Relaxed crystal structures

Ti5Fe7Sb4 (P-43m), relaxed in r2SCAN:
{"group": "P-43m", "cell": {"a": 6.138}, "sites": [["Ti", "1a", 0, 0, 0], ["Fe", "1b", 0.5, 0.5, 0.5], ["Fe", "3c", 0, 0.5, 0.5], ["Fe", "3d", 0.5, 0, 0], ["Ti", "4e", 0.2554, 0.2554, 0.2554], ["Sb", "4e", 0.7453, 0.7453, 0.7453]]}

Ti4V4Fe15Si9 (F-43m), relaxed in r2SCAN:
{"group": "F-43m", "cell": {"a": 11.361}, "sites": [["Si", "4a", 0, 0, 0], ["Fe", "4b", 0.5, 0.5, 0.5], ["Fe", "4c", 0.25, 0.25, 0.25], ["Fe", "4d", 0.75, 0.75, 0.75], ["Fe", "24f", 0.249, 0, 0], ["Fe", "24g", -0.005, 0.25, 0.25], ["Ti", "16e", 0.1276, 0.1276, 0.1276], ["V", "16e", 0.6244, 0.6244, 0.6244], ["Si", "16e", 0.3756, 0.3756, 0.3756], ["Si", "16e", 0.8707, 0.8707, 0.8707]]}

Ti4Ta4Fe15Si9 (F-43m), relaxed in r2SCAN:
{"group": "F-43m", "cell": {"a": 11.568}, "sites": [["Si", "4a", 0, 0, 0], ["Fe", "4b", 0.5, 0.5, 0.5], ["Fe", "4c", 0.25, 0.25, 0.25], ["Fe", "4d", 0.75, 0.75, 0.75], ["Fe", "24f", 0.2431, 0, 0], ["Fe", "24g", -0.0001, 0.25, 0.25], ["Ti", "16e", 0.1274, 0.1274, 0.1274], ["Ta", "16e", 0.624, 0.624, 0.624], ["Si", "16e", 0.3734, 0.3734, 0.3734], ["Si", "16e", 0.8716, 0.8716, 0.8716]]}

Ti4V5MnFe14Si8 (F-43m), relaxed in r2SCAN:
{"group": "F-43m", "cell": {"a": 11.308}, "sites": [["V", "4a", 0, 0, 0], ["Mn", "4b", 0.5, 0.5, 0.5], ["Fe", "4c", 0.25, 0.25, 0.25], ["Fe", "4d", 0.75, 0.75, 0.75], ["Fe", "24f", 0.2533, 0, 0], ["Fe", "24g", -0.0038, 0.25, 0.25], ["Ti", "16e", 0.1271, 0.1271, 0.1271], ["V", "16e", 0.6238, 0.6238, 0.6238], ["Si", "16e", 0.3757, 0.3757, 0.3757], ["Si", "16e", 0.8722, 0.8722, 0.8722]]}

Ti5V4Fe15Si8 (F-43m), relaxed in r2SCAN:
{"group": "F-43m", "cell": {"a": 11.333}, "sites": [["Ti", "4a", 0, 0, 0], ["Fe", "4b", 0.5, 0.5, 0.5], ["Fe", "4c", 0.25, 0.25, 0.25], ["Fe", "4d", 0.75, 0.75, 0.75], ["Fe", "24f", 0.2552, 0, 0], ["Fe", "24g", -0.0036, 0.25, 0.25], ["Ti", "16e", 0.1281, 0.1281, 0.1281], ["V", "16e", 0.6246, 0.6246, 0.6246], ["Si", "16e", 0.3754, 0.3754, 0.3754], ["Si", "16e", 0.8708, 0.8708, 0.8708]]}

Ti4V4Fe14NiBeSi8 (F-43m), relaxed in r2SCAN:
{"group": "F-43m", "cell": {"a": 11.313}, "sites": [["Be", "4a", 0, 0, 0], ["Ni", "4b", 0.5, 0.5, 0.5], ["Fe", "4c", 0.25, 0.25, 0.25], ["Fe", "4d", 0.75, 0.75, 0.75], ["Fe", "24f", 0.2528, 0, 0], ["Fe", "24g", -0.0041, 0.25, 0.25], ["Ti", "16e", 0.1253, 0.1253, 0.1253], ["V", "16e", 0.6265, 0.6265, 0.6265], ["Si", "16e", 0.3749, 0.3749, 0.3749], ["Si", "16e", 0.875, 0.875, 0.875]]}

Ti6V4Fe19Si11 (P-4), relaxed in r2SCAN:
{"group": "P-4", "cell": {"a": 9.052, "c": 5.57}, "sites": [["Si", "1a", 0, 0, 0], ["Fe", "1b", 0, 0, 0.5], ["Fe", "1c", 0.5, 0.5, 0], ["Fe", "1d", 0.5, 0.5, 0.5], ["Fe", "4h", 0.2954, 0.8974, 0.0029], ["Fe", "4h", 0.4059, 0.2051, -0.0004], ["Fe", "4h", 0.3015, 0.8951, 0.4963], ["Fe", "4h", 0.4056, 0.2057, 0.4981], ["Ti", "4h", 0.2064, 0.1016, 0.2539], ["V", "4h", 0.601, 0.3018, 0.2496], ["Ti", "2g", 0, 0.5, 0.2501], ["Si", "4h", 0.2107, 0.1034, 0.7429], ["Si", "4h", 0.601, 0.302, 0.7506], ["Si", "2g", 0, 0.5, 0.7507]]}

Ti4V4Fe15Si9 (R3m), relaxed in r2SCAN:
{"group": "R3m", "cell": {"a": 7.938, "c": 19.43}, "sites": [["V", "3a", 0, 0, 0], ["Fe", "3a", 0, 0, 0.5], ["Fe", "3a", 0, 0, 0.2494], ["Fe", "3a", 0, 0, 0.7487], ["Fe", "9b", 0.1714, 0.8286, 0.0853], ["Fe", "9b", 0.8274, 0.1726, 0.9144], ["Fe", "9b", 0.8305, 0.1695, 0.1647], ["Fe", "9b", 0.1711, 0.8289, 0.3338], ["Ti", "3a", 0, 0, 0.1246], ["Ti", "9b", 0.1671, 0.8329, 0.9577], ["Si", "3a", 0, 0, 0.6242], ["V", "9b", 0.8328, 0.1672, 0.7913], ["Si", "3a", 0, 0, 0.3745], ["Si", "9b", 0.4999, 0.5001, 0.8744], ["Si", "3a", 0, 0, 0.8747], ["Si", "9b", 0.1671, 0.8329, 0.708]]}
